Relaxed structures: R-3m KErS2(10-14) on F-43m InP(110)

3 cells of KErS2(10-14) on 4 of InP(110), with [20-2-1] along [1-10]; the film is strained by −1.4% and −3.2% in the plane and +1.2% along its normal. The learned potential PET-MAD placed the film on the substrate, for up to three pairs of terminations. DFT then relaxed up to 6 Å on each side of the interface, with the rest of the substrate held and the rest of the film rigid, and the same atoms of each slab alone.

The interface (21 Er, 44 In, 21 K, 44 P and 42 S atoms), relaxed in r2SCAN+rVV10:
172
Lattice="8.3241 0 0 0 11.772 0 0 0 56" pbc="T T F"
P 2.079 4.235 7.003
P 6.241 4.235 7.003
P 2.079 10.121 7.003
P 6.241 10.121 7.003
In 4.16 5.468 7.663
In 8.322 5.468 7.663
In 4.16 11.354 7.663
In 8.322 11.354 7.663
In 2.084 2.93 9.223
In 6.246 2.93 9.223
In 2.084 8.816 9.223
In 6.246 8.816 9.223
P 0.002 1.466 9.323
P 4.164 1.466 9.323
P 0.002 7.352 9.323
P 4.164 7.352 9.323
P 2.082 4.383 11.357
P 6.244 4.383 11.357
In 0.002 5.865 11.417
In 4.164 5.865 11.417
P 2.082 10.269 11.357
P 6.244 10.269 11.357
In 0.002 11.752 11.417
In 4.164 11.752 11.417
P 0 1.472 13.463
P 4.162 1.472 13.463
In 2.081 2.943 13.463
In 6.243 2.943 13.463
P 0 7.358 13.463
P 4.162 7.358 13.463
In 2.081 8.829 13.463
In 6.243 8.829 13.463
In 0 0 15.544
In 4.162 0 15.544
P 2.081 4.415 15.544
P 6.243 4.415 15.544
In 0 5.886 15.544
In 4.162 5.886 15.544
P 2.081 10.3 15.544
P 6.243 10.3 15.544
P 0 1.472 17.625
P 4.162 1.472 17.625
In 2.081 2.943 17.625
In 6.243 2.943 17.625
P 0 7.358 17.625
P 4.162 7.358 17.625
In 2.081 8.829 17.625
In 6.243 8.829 17.625
In 0 0 19.706
In 4.162 0 19.706
P 2.081 4.415 19.706
P 6.243 4.415 19.706
In 0 5.886 19.706
In 4.162 5.886 19.706
P 2.081 10.3 19.706
P 6.243 10.3 19.706
P 0 1.472 21.787
P 4.162 1.472 21.787
In 2.081 2.943 21.787
In 6.243 2.943 21.787
P 0 7.358 21.787
P 4.162 7.358 21.787
In 2.081 8.829 21.787
In 6.243 8.829 21.787
In 4.158 5.846 23.848
In 8.319 5.808 23.806
P 2.079 10.343 23.85
P 6.23 10.374 23.815
In 0.001 0.052 23.887
In 4.145 0.071 23.93
P 2.09 4.356 23.915
P 6.225 4.357 23.886
P 8.288 7.391 25.787
In 2.089 8.759 25.838
In 6.217 8.861 25.839
P 4.181 7.36 25.885
P 8.316 1.545 26.013
P 4.146 1.426 26.147
In 2.121 2.981 26.108
In 6.177 2.991 26.063
In 8.269 5.665 27.585
In 8.313 11.365 27.605
In 4.16 5.924 27.981
P 2.006 9.991 28.03
In 4.131 11.338 27.984
P 6.279 10.039 28.054
P 6.207 4.396 28.175
P 2.057 4.481 28.185
S 3.943 7.276 30.248
K 6.398 1.635 30.296
S 4.011 11.402 30.637
Er 2.147 9.325 30.811
S 4.029 3.407 31.019
Er 2.206 5.269 30.981
K 6.336 9.271 30.997
K 6.343 5.391 31.084
S 0.396 7.321 31.093
S 0.369 11.353 31.114
Er 2.241 1.552 31.214
S 0.345 3.393 31.275
S 2.29 9.335 33.541
S 2.269 5.413 33.699
S 2.259 1.452 33.803
K 4.632 11.316 33.827
Er 0.403 3.448 33.933
Er 0.459 7.364 33.858
K 4.588 7.358 33.886
Er 0.401 11.281 33.872
K 4.604 3.428 33.987
S 6.929 1.471 34.132
S 6.925 5.43 34.137
S 6.925 9.31 34.11
S 0.531 3.421 36.625
S 0.531 7.345 36.625
S 0.531 11.269 36.625
K 2.832 1.493 36.844
Er 6.996 1.491 36.844
K 2.832 5.417 36.844
Er 6.996 5.415 36.844
K 2.832 9.341 36.844
Er 6.996 9.339 36.844
S 5.134 3.49 37.065
S 5.134 7.415 37.065
S 5.134 11.338 37.065
S 7.072 1.459 39.573
S 7.072 5.383 39.573
S 7.072 9.307 39.573
K 1.048 3.455 39.793
Er 5.213 3.453 39.793
K 1.048 7.379 39.793
Er 5.213 7.377 39.793
K 1.048 11.303 39.793
Er 5.213 11.301 39.793
S 3.35 1.528 40.013
S 3.35 5.452 40.013
S 3.35 9.377 40.013
S 5.288 3.421 42.522
S 5.288 7.345 42.522
S 5.288 11.269 42.522
Er 3.429 1.491 42.741
K 7.589 1.493 42.741
Er 3.429 5.415 42.741
K 7.589 5.417 42.741
Er 3.429 9.339 42.741
K 7.589 9.341 42.741
S 1.567 3.49 42.962
S 1.567 7.415 42.962
S 1.567 11.338 42.962
S 3.474 1.506 45.525
S 3.474 5.43 45.525
S 3.474 9.354 45.525
Er 1.645 3.467 45.734
K 5.746 3.468 45.747
Er 1.645 7.391 45.734
K 5.746 7.392 45.747
Er 1.645 11.315 45.734
K 5.746 11.316 45.747
S 8.07 1.507 45.83
S 8.07 5.431 45.83
S 8.07 9.355 45.83
Er 7.996 1.507 48.485
S 1.573 3.47 48.499
Er 7.996 5.431 48.485
S 1.573 7.394 48.499
Er 7.996 9.355 48.485
S 1.573 11.318 48.499
K 3.911 1.508 48.941
S 6.27 3.47 48.911
K 3.911 5.432 48.941
S 6.27 7.394 48.911
K 3.911 9.356 48.941
S 6.27 11.318 48.911

The strained slab of R-3m KErS2(10-14) alone (21 Er, 21 K and 42 S atoms), relaxed in r2SCAN+rVV10:
84
Lattice="8.3241 0 0 0 11.772 0 0 0 32" pbc="T T F"
K 6.423 1.486 6.895
S 4.028 3.447 6.938
K 6.423 5.41 6.895
S 4.028 7.371 6.938
K 6.423 9.334 6.895
S 4.028 11.295 6.938
Er 2.327 1.485 7.389
S 0.454 3.447 7.366
Er 2.327 5.409 7.389
S 0.454 7.371 7.366
Er 2.327 9.333 7.389
S 0.454 11.295 7.366
S 2.261 1.485 9.991
S 2.261 5.409 9.991
S 2.261 9.333 9.991
Er 0.386 3.446 10.101
K 4.612 3.449 10.082
Er 0.386 7.37 10.101
K 4.612 7.373 10.082
Er 0.386 11.294 10.101
K 4.612 11.296 10.082
S 6.906 1.486 10.304
S 6.906 5.41 10.304
S 6.906 9.334 10.304
S 0.481 3.427 12.833
S 0.481 7.351 12.833
S 0.481 11.275 12.833
K 2.782 1.499 13.053
Er 6.946 1.498 13.053
K 2.782 5.423 13.053
Er 6.946 5.421 13.053
K 2.782 9.347 13.053
Er 6.946 9.346 13.053
S 5.083 3.497 13.273
S 5.083 7.421 13.273
S 5.083 11.345 13.273
S 7.021 1.465 15.782
S 7.021 5.389 15.782
S 7.021 9.313 15.782
K 0.998 3.461 16.001
Er 5.162 3.459 16.001
K 0.998 7.385 16.001
Er 5.162 7.383 16.001
K 0.998 11.309 16.001
Er 5.162 11.308 16.001
S 3.3 1.535 16.222
S 3.3 5.459 16.222
S 3.3 9.383 16.222
S 5.237 3.427 18.73
S 5.237 7.351 18.73
S 5.237 11.275 18.73
Er 3.378 1.498 18.95
K 7.538 1.499 18.95
Er 3.378 5.421 18.95
K 7.538 5.423 18.95
Er 3.378 9.346 18.95
K 7.538 9.347 18.95
S 1.516 3.497 19.171
S 1.516 7.421 19.171
S 1.516 11.345 19.171
S 3.424 1.512 21.733
S 3.424 5.436 21.733
S 3.424 9.36 21.733
Er 1.595 3.474 21.943
Er 1.595 7.398 21.943
Er 1.595 11.322 21.943
S 8.02 1.513 22.039
K 5.696 3.474 21.955
S 8.02 5.437 22.039
K 5.696 7.398 21.955
S 8.02 9.361 22.039
K 5.696 11.322 21.955
Er 7.945 1.514 24.694
S 1.522 3.476 24.708
Er 7.945 5.438 24.694
S 1.522 7.4 24.708
Er 7.945 9.362 24.694
S 1.522 11.324 24.708
K 3.861 1.514 25.15
S 6.22 3.476 25.119
K 3.861 5.438 25.15
S 6.22 7.4 25.119
K 3.861 9.362 25.15
S 6.22 11.324 25.119
